Relaxed surfaces of SeS4Zn5 (I-4)

Miller indices refer to the conventional cell with roughly a = 8.7 Å, c = 5.5 Å. A slab's termination, or an adsorbate's site, needn't be the most stable one. Unless it was free, the lattice is the bulk crystal's, which may come from another functional.

A (120) slab (24 S, 6 Se and 30 Zn atoms), relaxed in r2SCAN:
60
Lattice="5.4438 0 0 0 19.244 0 0 0 23.6789" pbc="T T F"
Se 2.744 13.466 6.769
S 2.737 1.977 6.919
S 2.709 5.768 6.924
S 2.722 9.591 6.941
S 2.729 17.31 6.906
Zn 1.742 0.022 7.427
Zn 1.65 3.862 7.512
Zn 1.673 7.682 7.512
Zn 1.629 11.492 7.461
Zn 1.611 15.432 7.468
Zn 4.047 5.783 8.81
Zn 4.026 13.461 8.844
Zn 3.959 1.994 8.88
Zn 4.003 9.616 8.865
Zn 3.957 17.254 8.862
Se 5.366 0.002 8.974
S 5.364 3.859 9
S 5.363 7.711 8.973
S 5.361 11.531 8.964
S 5.361 15.383 8.99
S 2.651 9.618 10.826
Zn 1.335 11.555 10.848
S 2.658 13.489 10.794
S 2.661 17.298 10.85
S 2.657 1.93 10.872
Se 2.657 5.775 10.858
Zn 1.227 7.756 10.928
Zn 1.286 15.391 10.913
Zn 1.233 3.793 10.96
Zn 1.346 19.237 10.974
Zn 3.955 13.527 12.719
Zn 4.068 17.327 12.704
S 5.383 0.022 12.829
Zn 4.008 1.929 12.766
Zn 4.056 5.765 12.831
Zn 3.949 9.563 12.751
Se 5.378 11.545 12.82
S 5.379 15.389 12.806
S 5.38 3.831 12.885
S 5.373 7.701 12.853
S 2.639 1.937 14.688
S 2.639 5.789 14.715
S 2.641 9.608 14.706
S 2.642 13.46 14.679
Se 2.644 17.317 14.705
Zn 1.235 0.065 14.817
Zn 1.304 3.859 14.835
Zn 1.281 7.703 14.814
Zn 1.237 15.326 14.799
Zn 1.326 11.536 14.869
Zn 4.333 1.888 16.211
Zn 4.351 5.828 16.217
Zn 4.395 9.637 16.167
Zn 4.372 13.458 16.167
Zn 4.464 17.297 16.252
S 0 7.729 16.738
S 0.007 0.01 16.773
S 5.431 11.552 16.755
S 0.015 15.342 16.76
Se 0.022 3.854 16.91

A (312) slab (24 S, 6 Se and 30 Zn atoms), relaxed in r2SCAN with the first 20 atoms held:
60
Lattice="6.6665 0 0 2.221 15.7134 0 0 0 23.7013" pbc="T T F"
Zn 2.192 8.605 10.819
Se 0 0 10.885
Zn 6.655 2.437 10.893
S 4.428 3.147 10.874
S 2.212 6.269 10.892
S 6.676 9.444 10.877
Zn 6.666 11.785 10.885
S 4.459 12.568 10.898
Zn 4.519 14.9 10.871
Zn 4.409 5.485 10.958
Zn 3.304 2.319 12.744
S 1.121 3.158 12.801
Zn 1.111 5.5 12.81
S 5.57 6.282 12.823
Zn 5.63 8.615 12.796
Se 3.332 9.428 12.81
Zn 3.32 11.866 12.817
S 7.76 12.576 12.798
S 5.545 15.697 12.816
Zn 7.742 14.913 12.882
Se 4.363 12.518 6.824
S 4.376 3.064 6.943
S 2.162 6.248 6.924
S 6.649 9.396 6.949
S 8.826 15.711 6.918
Zn 4.112 5.245 7.42
Zn 6.365 2.162 7.508
Zn 1.947 8.424 7.482
Zn 6.435 11.571 7.479
Zn 4.133 14.783 7.479
Zn 7.771 14.923 8.819
Zn 3.355 2.365 8.903
Zn 1.206 5.486 8.889
Zn 5.577 8.74 8.895
Zn 3.349 11.806 8.931
S 3.358 0.017 8.964
S 1.142 3.151 8.977
Se 5.576 6.301 8.973
S 3.345 9.453 8.964
S 7.797 12.585 8.992
S 0.027 0.007 14.738
Se 4.459 3.162 14.723
S 2.226 6.302 14.722
S 6.694 9.442 14.713
S 4.475 12.594 14.708
Zn 6.757 2.353 14.785
Zn 4.463 5.602 14.811
Zn 6.69 11.792 14.766
Zn 4.461 14.937 14.799
Zn 2.218 8.639 14.876
Zn 0.811 5.284 16.198
Zn 5.278 8.452 16.196
Zn 3.1 11.556 16.203
Zn 7.476 14.775 16.233
Zn 2.984 2.123 16.277
S 5.527 6.282 16.747
S 1.027 3.111 16.765
S 3.314 9.385 16.774
S 5.47 15.658 16.758
Se 7.7 12.504 16.873

A (100) slab (12 S, 3 Se and 15 Zn atoms), relaxed in r2SCAN:
30
Lattice="5.4438 0 0 0 8.6062 0 0 0 27.6109" pbc="T T F"
S 2.568 0.965 7.749
Zn 4.057 8.077 8.035
S 0.16 6.761 8.642
Zn 3.744 2.421 9.081
Se 2.631 4.44 9.326
Zn 1.347 8.547 9.547
S 0.035 1.715 10.379
Zn 4.186 5.97 10.372
Zn 1.401 3.509 11.195
S 2.792 7.737 11.212
Zn 4.07 0.887 12.078
S 0.041 5.157 12.117
S 2.751 2.617 12.921
Zn 1.47 6.817 12.918
Se 0.07 0 13.805
Zn 4.12 4.303 13.805
Zn 1.47 1.79 14.693
S 2.751 5.989 14.69
S 0.041 3.449 15.494
Zn 4.07 7.719 15.533
S 2.792 0.869 16.399
Zn 1.401 5.098 16.416
Zn 4.186 2.636 17.239
S 0.035 6.891 17.232
Zn 1.347 0.06 18.064
Se 2.631 4.166 18.285
Zn 3.744 6.186 18.53
S 0.16 1.846 18.969
Zn 4.057 0.529 19.576
S 2.568 7.641 19.862

A (130) slab (32 S, 8 Se and 40 Zn atoms), relaxed in r2SCAN with the first 30 atoms held:
80
Lattice="10.8877 0 0 2.7219 13.6075 0 0 0 24.826" pbc="T T F"
Zn 4.14 2.435 10.567
Zn 9.583 2.435 10.567
S 5.443 4.356 10.802
S 10.887 4.356 10.802
Zn 4.026 6.202 11.04
Zn 9.47 6.202 11.04
Se 5.444 8.165 11.326
Se 10.888 8.165 11.326
Zn 4.026 10.127 11.613
Zn 9.47 10.127 11.613
S 5.443 11.973 11.85
S 10.887 11.973 11.85
Zn 1.418 0.287 12.086
Zn 6.861 0.287 12.086
S 2.723 2.197 12.413
S 8.167 2.197 12.413
Zn 1.361 4.082 12.687
Zn 6.805 4.082 12.687
S 2.723 5.967 12.961
S 8.167 5.967 12.961
Zn 6.861 7.878 13.288
Zn 12.305 7.878 13.288
S 2.721 9.799 13.524
S 8.165 9.799 13.524
Zn 6.748 11.645 13.761
Zn 12.192 11.645 13.761
Se 0 0 14.048
Se 5.444 0 14.048
Zn 4.026 1.962 14.335
Zn 9.47 1.962 14.335
S 10.902 4.852 6.809
S 10.946 8.73 7.417
S 5.59 8.824 7.37
Zn 10.032 6.654 7.612
Zn 4.083 7.477 8.047
S 5.575 12.543 7.967
S 10.962 12.488 7.992
Zn 9.912 10.526 8.258
Zn 4.486 10.64 8.264
Se 8.348 2.667 8.414
Se 2.919 2.745 8.471
Zn 1.106 4.329 8.646
Zn 1.752 0.746 8.754
Zn 7.149 0.682 8.789
S 8.165 6.52 9.099
S 2.615 6.437 9.195
Zn 7.163 4.46 9.301
Zn 6.878 8.436 9.338
Zn 12.218 8.435 9.301
S 2.723 10.33 9.677
S 8.147 10.351 9.705
Zn 6.787 12.253 9.916
Zn 12.243 12.253 9.898
S 10.902 0.511 10.233
S 5.436 0.508 10.275
S 5.413 3.854 14.54
S 10.887 3.831 14.569
Zn 4.064 5.741 14.916
Zn 9.539 5.7 14.9
S 10.866 7.64 15.123
S 5.442 7.669 15.138
Zn 9.557 9.551 15.428
Zn 4.014 9.563 15.457
S 5.317 11.538 15.603
Zn 9.997 13.488 15.579
S 10.923 11.411 15.736
Zn 7.1 3.569 16.023
Zn 1.715 3.592 16.075
Zn 1.191 0.089 16.278
S 2.838 1.681 16.293
S 8.286 1.698 16.33
Zn 7.163 7.355 16.6
Zn 1.702 7.491 16.614
Zn 6.769 10.506 16.773
Se 8.306 5.368 16.996
Se 2.839 5.463 16.998
Zn 12.8 11.359 17.229
S 8.304 9.181 17.425
S 2.808 9.278 17.384
S 2.751 13.164 18.064
